Relaxed surfaces of LiAsO3 (R-3)

Miller indices refer to the conventional cell with roughly a = 4.8 Å, c = 14.1 Å. A slab's termination, or an adsorbate's site, needn't be the most stable one. Unless it was free, the lattice is the bulk crystal's, which may come from another functional.

A (0001) slab (6 As, 6 Li and 18 O atoms), relaxed in r2SCAN+rVV10:
30
Lattice="4.8079 0 0 -2.404 4.1638 0 0 0 27.2306" pbc="T T F"
Li 0 0 7.322
O 1.793 0.012 7.892
O 3.901 1.546 7.892
O 1.518 2.605 7.892
As 0 2.776 8.874
As 2.404 1.388 8.954
O 0.872 1.556 9.948
O -1.492 2.63 9.948
O 0.62 4.141 9.948
Li 0 0 10.828
Li 0 2.776 11.728
O 1.48 0.142 12.586
O 3.945 1.211 12.586
O 1.787 2.811 12.586
As 2.404 1.388 13.534
As 0 0 13.697
O 3.267 0.177 14.645
O 0.924 1.246 14.645
O 3.021 2.741 14.645
Li 0 2.776 15.502
Li 2.404 1.388 16.402
O -0.62 1.411 17.283
O 1.492 2.922 17.283
O -0.872 3.995 17.283
As 0 0 18.276
As 0 2.776 18.356
O 0.611 1.376 19.339
O -1.518 2.946 19.339
O 0.907 4.005 19.339
Li 2.404 1.388 19.908

A (0001) slab (10 As, 10 Li and 30 O atoms), relaxed in r2SCAN+rVV10 with the first 20 atoms held:
50
Lattice="4.8079 0 0 -2.404 4.1638 0 0 0 36.5962" pbc="T T F"
As 0 0 13.697
O 3.266 0.177 14.647
O 0.924 1.247 14.647
O 3.022 2.74 14.647
Li 0 2.776 15.518
Li 2.404 1.388 16.396
O -0.618 1.424 17.266
O 1.48 2.917 17.266
O -0.862 3.987 17.266
As 0 0 18.217
As 0 2.776 18.38
O 0.618 1.352 19.33
O -1.542 2.953 19.33
O 0.924 4.023 19.33
Li 2.404 1.388 20.201
Li 0 0 21.078
O 1.786 0.036 21.949
O 3.884 1.529 21.949
O 1.542 2.599 21.949
As 0 2.776 22.899
Li 0 0 7.323
O 1.792 0.012 7.893
O 3.901 1.546 7.893
O 1.518 2.605 7.893
As 0 2.776 8.876
As 2.404 1.388 8.956
O 0.872 1.556 9.95
O -1.492 2.63 9.95
O 0.62 4.141 9.95
Li 0 0 10.829
Li 0 2.776 11.73
O 1.48 0.143 12.587
O 3.944 1.21 12.587
O 1.788 2.811 12.587
As 2.404 1.388 13.537
As 2.404 1.388 23.059
O 0.864 1.566 24.009
O -1.48 2.633 24.009
O 0.616 4.129 24.009
Li 0 0 24.867
Li 0 2.776 25.767
O 1.492 0.146 26.646
O 3.935 1.219 26.646
O 1.784 2.799 26.646
As 2.404 1.388 27.64
As 0 0 27.72
O 3.29 0.17 28.703
O 0.907 1.23 28.703
O 3.015 2.764 28.703
Li 0 2.776 29.273
